Relaxed surfaces of ZnLi2AsTe2Rb3 (Pmmn)

Miller indices refer to the conventional cell with roughly a = 14.0 Å, b = 4.5 Å, c = 8.1 Å. A slab's termination, or an adsorbate's site, needn't be the most stable one. Unless it was free, the lattice is the bulk crystal's, which may come from another functional.

A (001) slab (4 As, 8 Li, 12 Rb, 8 Te and 4 Zn atoms), relaxed in r2SCAN+rVV10:
36
Lattice="4.4915 0 0 0 14.0999 0 0 0 29.3679" pbc="T T F"
Rb 2.246 0 7.699
Rb 2.246 4.833 7.833
Rb 2.246 9.267 7.833
Te 0 2.334 9.018
Te 0 11.766 9.018
As 0 7.05 9.26
Zn 2.246 7.05 10.516
Li 2.246 2.246 10.63
Li 0 4.801 10.589
Li 0 9.299 10.589
Li 2.246 11.854 10.63
Zn 0 0 10.72
As 2.246 0 11.975
Te 2.246 4.729 12.199
Te 2.246 9.371 12.199
Rb 0 2.251 13.382
Rb 0 11.849 13.382
Rb 0 7.05 13.563
Rb 2.246 0 15.805
Rb 2.246 4.799 15.986
Rb 2.246 9.301 15.986
Te 0 2.321 17.169
Te 0 11.779 17.169
As 0 7.05 17.392
Zn 2.246 7.05 18.648
Li 0 4.804 18.738
Li 0 9.296 18.738
Li 2.246 2.249 18.779
Li 2.246 11.851 18.779
Zn 0 0 18.852
As 2.246 0 20.108
Te 2.246 4.716 20.35
Te 2.246 9.384 20.35
Rb 0 2.217 21.535
Rb 0 11.883 21.535
Rb 0 7.05 21.669

A (102) slab (6 As, 12 Li, 18 Rb, 12 Te and 6 Zn atoms), relaxed in r2SCAN+rVV10 with the first 30 atoms held:
54
Lattice="4.4915 0 0 0 29.2642 0 0 0 30.7621" pbc="T T F"
Te 0 19.604 12.375
Zn 2.246 24.524 12.424
Rb 0 5.007 12.636
Rb 2.246 12.462 13.137
Li 0 22.399 13.105
Te 2.246 27.199 13.378
Te 0 15.129 13.616
Rb 0 0.601 13.857
Li 2.246 19.928 13.889
Rb 2.246 8.056 14.359
Zn 0 17.803 14.57
Te 2.246 22.723 14.619
As 0 10.604 14.992
Li 2.246 15.631 15.081
Rb 0 25.315 15.276
Rb 2.246 3.425 15.486
Li 0 13.109 15.681
As 2.246 18.136 15.77
Te 0 6.017 16.143
Zn 2.246 10.937 16.192
Rb 0 20.684 16.404
Li 0 8.812 16.873
Rb 2.246 28.139 16.905
Te 2.246 13.611 17.146
Te 0 1.542 17.384
Rb 0 16.278 17.625
Li 2.246 6.341 17.657
Rb 2.246 23.733 18.127
Zn 0 4.216 18.338
Te 2.246 9.136 18.387
Rb 2.246 1.557 7.74
Te 0 4.126 8.788
Rb 2.246 26.037 9.259
Te 0 28.805 9.695
Li 2.246 3.93 10.052
Rb 2.246 21.654 10.461
Zn 0 2.212 10.75
Li 2.246 0.011 11.211
As 0 24.194 11.208
Rb 2.246 16.997 11.67
Li 0 26.742 11.855
As 2.246 2.484 12.091
As 0 26.257 18.671
Li 2.246 1.999 18.907
Rb 0 11.743 19.092
As 2.246 4.547 19.554
Li 0 28.729 19.551
Zn 2.246 26.528 20.012
Rb 0 7.087 20.301
Li 0 24.81 20.71
Te 2.246 29.2 21.067
Rb 0 2.703 21.503
Te 2.246 24.614 21.974
Rb 0 27.184 23.022

A (100) slab (2 As, 4 Li, 6 Rb, 4 Te and 2 Zn atoms), relaxed in r2SCAN+rVV10:
18
Lattice="4.4915 0 0 0 7.8205 0 0 0 27.5941" pbc="T T F"
Rb 2.246 5.365 7.564
Te 2.246 1.645 7.799
Li 0 0.393 8.238
As 0 6.506 10.086
Zn 2.246 7.803 10.078
Rb 0 2.985 10.227
Li 0 0.003 12.394
Rb 2.246 5.235 12.481
Te 2.246 1.526 12.557
Te 0 6.295 15.037
Rb 0 2.586 15.113
Li 2.246 7.817 15.2
Rb 2.246 4.836 17.367
Zn 0 0.017 17.516
As 2.246 1.315 17.508
Li 2.246 7.428 19.357
Te 0 6.176 19.796
Rb 0 2.456 20.03

A (001) slab (6 As, 12 Li, 18 Rb, 12 Te and 6 Zn atoms), relaxed in r2SCAN+rVV10 with the first 18 atoms held:
54
Lattice="4.4915 0 0 0 14.0999 0 0 0 37.1884" pbc="T T F"
Rb 2.246 0 15.77
Rb 2.246 4.764 15.922
Rb 2.246 9.336 15.922
Te 0 2.322 17.096
Te 0 11.778 17.096
As 0 7.05 17.213
Li 0 4.82 18.546
Zn 2.246 7.05 18.458
Li 0 9.28 18.546
Li 2.246 2.23 18.642
Li 2.246 11.87 18.642
Zn 0 0 18.73
As 2.246 0 19.975
Te 2.246 4.728 20.092
Te 2.246 9.372 20.092
Rb 0 2.286 21.267
Rb 0 11.814 21.267
Rb 0 7.05 21.418
Rb 2.246 0 7.618
Rb 2.246 4.83 7.761
Rb 2.246 9.27 7.761
Te 0 2.33 8.946
Te 0 11.77 8.946
As 0 7.05 9.187
Zn 2.246 7.05 10.443
Li 0 4.802 10.518
Li 0 9.297 10.518
Zn 0 0 10.644
Li 2.246 2.243 10.552
Li 2.246 11.857 10.552
As 2.246 0 11.905
Te 2.246 4.728 12.123
Te 2.246 9.372 12.123
Rb 0 2.249 13.3
Rb 0 11.851 13.3
Rb 0 7.05 13.482
Rb 2.246 0 23.706
Rb 2.246 4.801 23.888
Rb 2.246 9.299 23.888
Te 0 2.322 25.065
Te 0 11.778 25.065
As 0 7.05 25.283
Zn 2.246 7.05 26.544
Li 0 4.807 26.636
Li 0 9.293 26.636
Zn 0 0 26.745
Li 2.246 2.247 26.67
Li 2.246 11.852 26.67
As 2.246 0 28.001
Te 2.246 4.72 28.243
Te 2.246 9.38 28.243
Rb 0 2.22 29.428
Rb 0 11.88 29.428
Rb 0 7.05 29.57
